Relaxed structures from a DFT study of Os on Mo's site at the 1/2⟨111⟩ screw dislocation in Mo (Im-3m)

They can include metastable forms and reference structures, such as a clean host or a free molecule. Learned potentials proposed many of the starting structures, and made any amorphous part.

The defect in the perfect supercell (Mo215Os), relaxed in PBEsol with the first 36 atoms held:
216
Lattice="20.444 0 -0.9035 11.4997 19.9182 0 0 0 8.1315" pbc="T T T"
Mo 7.667 8.853 0
Mo 11.5 11.066 0
Mo 23 13.279 0
Mo 19.166 15.492 0
Mo 10.222 8.853 0.904
Mo 6.389 11.066 0.904
Mo 17.889 13.279 0.904
Mo 21.722 15.492 0.904
Mo 8.944 6.639 1.807
Mo 8.944 11.066 1.807
Mo 20.444 13.279 1.807
Mo 20.444 17.705 1.807
Mo 7.667 8.853 2.711
Mo 11.5 11.066 2.711
Mo 23 13.279 2.711
Mo 19.166 15.492 2.711
Mo 10.222 8.853 3.614
Mo 6.389 11.066 3.614
Mo 17.889 13.279 3.614
Mo 21.722 15.492 3.614
Mo 8.944 6.639 4.518
Mo 8.944 11.066 4.518
Mo 20.444 13.279 4.518
Mo 20.444 17.705 4.518
Mo 7.667 8.853 5.421
Mo 11.5 11.066 5.421
Mo 23 13.279 5.421
Mo 19.166 15.492 5.421
Mo 10.222 8.853 6.325
Mo 6.389 11.066 6.325
Mo 17.889 13.279 6.325
Mo 21.722 15.492 6.325
Mo 8.944 6.639 7.228
Mo 8.944 11.066 7.228
Mo 20.444 13.279 7.228
Mo 20.444 17.705 7.228
Mo 7.666 0 0.001
Mo 15.336 0.003 0.001
Mo 3.83 2.213 0.002
Mo 11.499 2.213 0
Os 19.166 2.213 0.001
Mo 7.666 4.426 0.001
Mo 15.336 4.425 0
Mo 22.996 4.425 0
Mo 3.832 6.638 0
Mo 11.499 6.639 0
Mo 19.167 6.636 0
Mo 15.333 8.853 0
Mo 23.001 8.854 0
Mo 19.166 11.066 0
Mo 7.667 13.28 0.001
Mo 15.333 13.279 0
Mo 11.499 15.493 0
Mo 26.832 15.491 0.001
Mo 15.332 17.706 0
Mo 23 17.706 0.001
Mo 30.665 17.71 0.001
Mo 2.552 0.002 0.904
Mo 10.222 0 0.903
Mo 6.389 2.213 0.904
Mo 14.058 2.214 0.902
Mo 10.223 4.426 0.904
Mo 17.882 4.438 0.908
Mo 6.389 6.639 0.904
Mo 14.056 6.639 0.904
Mo 21.72 6.638 0.902
Mo 17.889 8.852 0.904
Mo 14.056 11.066 0.904
Mo 21.722 11.065 0.904
Mo 10.222 13.28 0.904
Mo 25.556 13.28 0.904
Mo 14.056 15.492 0.904
Mo 17.889 17.705 0.904
Mo 25.556 17.707 0.904
Mo 29.382 19.909 0.908
Mo 5.11 0.001 1.808
Mo 12.779 0.001 1.807
Mo 20.433 0.02 1.794
Mo 1.288 2.213 1.811
Mo 8.944 2.213 1.808
Mo 16.631 2.214 1.794
Mo 5.11 4.426 1.808
Mo 12.779 4.426 1.807
Mo 20.433 4.407 1.793
Mo 16.607 6.646 1.811
Mo 5.111 8.852 1.807
Mo 12.778 8.853 1.808
Mo 20.444 8.851 1.806
Mo 16.611 11.066 1.808
Mo 24.277 11.066 1.807
Mo 12.777 13.28 1.807
Mo 8.944 15.493 1.808
Mo 16.61 15.493 1.807
Mo 24.278 15.492 1.808
Mo 12.775 17.708 1.805
Mo 28.106 17.699 1.812
Mo 7.667 0 2.711
Mo 15.336 0.002 2.71
Mo 3.84 2.213 2.715
Mo 11.501 2.213 2.71
Mo 19.164 2.213 2.715
Mo 7.666 4.426 2.711
Mo 15.336 4.426 2.71
Mo 3.832 6.638 2.71
Mo 11.5 6.639 2.711
Mo 19.166 6.637 2.709
Mo 15.334 8.85 2.712
Mo 22.999 8.851 2.71
Mo 19.166 11.066 2.71
Mo 7.666 13.28 2.712
Mo 15.333 13.279 2.711
Mo 11.499 15.494 2.711
Mo 26.835 15.496 2.713
Mo 15.332 17.706 2.711
Mo 23 17.706 2.711
Mo 30.665 17.709 2.71
Mo 2.553 0.002 3.613
Mo 10.223 0 3.615
Mo 17.891 0.004 3.615
Mo 6.386 2.213 3.615
Mo 14.064 2.214 3.609
Mo 21.718 2.214 3.614
Mo 2.553 4.425 3.613
Mo 10.223 4.426 3.614
Mo 17.891 4.423 3.613
Mo 6.389 6.639 3.614
Mo 14.056 6.639 3.616
Mo 21.717 6.63 3.608
Mo 17.889 8.852 3.615
Mo 14.056 11.065 3.615
Mo 21.722 11.065 3.614
Mo 10.222 13.28 3.615
Mo 25.556 13.28 3.615
Mo 14.054 15.494 3.614
Mo 17.888 17.706 3.614
Mo 25.555 17.706 3.616
Mo 5.11 0 4.519
Mo 12.778 0.001 4.517
Mo 20.441 0.004 4.519
Mo 8.944 2.213 4.518
Mo 16.614 2.214 4.519
Mo 5.11 4.426 4.519
Mo 12.778 4.426 4.517
Mo 20.442 4.423 4.518
Mo 16.616 6.63 4.524
Mo 5.111 8.852 4.517
Mo 12.778 8.852 4.518
Mo 20.444 8.853 4.516
Mo 16.611 11.066 4.518
Mo 24.277 11.065 4.518
Mo 12.778 13.28 4.518
Mo 8.945 15.493 4.52
Mo 16.61 15.493 4.518
Mo 24.278 15.493 4.519
Mo 12.772 17.715 4.512
Mo 28.116 17.716 4.525
Mo 7.666 0 5.421
Mo 15.336 0.003 5.424
Mo 3.824 2.213 5.427
Mo 11.502 2.214 5.421
Mo 19.168 2.215 5.418
Mo 7.666 4.426 5.421
Mo 15.335 4.425 5.424
Mo 22.996 4.425 5.422
Mo 3.833 6.639 5.42
Mo 11.5 6.639 5.422
Mo 19.167 6.637 5.423
Mo 22.998 8.849 5.42
Mo 15.334 8.852 5.422
Mo 19.167 11.065 5.421
Mo 7.667 13.28 5.422
Mo 15.333 13.28 5.421
Mo 11.499 15.493 5.42
Mo 26.834 15.494 5.422
Mo 15.332 17.706 5.42
Mo 23 17.706 5.422
Mo 2.552 0.001 6.326
Mo 10.222 0.001 6.325
Mo 17.9 0.02 6.34
Mo 6.387 2.213 6.326
Mo 14.048 2.214 6.321
Mo 21.701 2.213 6.338
Mo 10.222 4.426 6.325
Mo 17.9 4.407 6.339
Mo 6.388 6.639 6.325
Mo 14.056 6.639 6.325
Mo 21.726 6.646 6.32
Mo 17.889 8.851 6.325
Mo 14.055 11.066 6.324
Mo 21.722 11.066 6.324
Mo 10.222 13.28 6.325
Mo 25.555 13.279 6.325
Mo 14.054 15.496 6.324
Mo 10.223 17.709 6.327
Mo 17.887 17.706 6.325
Mo 25.556 17.707 6.326
Mo 5.109 0.001 7.229
Mo 12.779 0.001 7.228
Mo 8.944 2.213 7.228
Mo 16.6 2.214 7.226
Mo 5.11 4.426 7.229
Mo 12.778 4.426 7.228
Mo 20.45 4.437 7.224
Mo 16.613 6.638 7.231
Mo 5.111 8.853 7.227
Mo 12.778 8.852 7.229
Mo 20.444 8.852 7.228
Mo 16.611 11.065 7.228
Mo 24.277 11.065 7.228
Mo 12.778 13.28 7.228
Mo 8.944 15.494 7.23
Mo 16.61 15.492 7.228
Mo 24.278 15.493 7.229
Mo 12.781 17.699 7.225
Mo 28.112 17.708 7.231
Mo 11.506 19.908 8.128
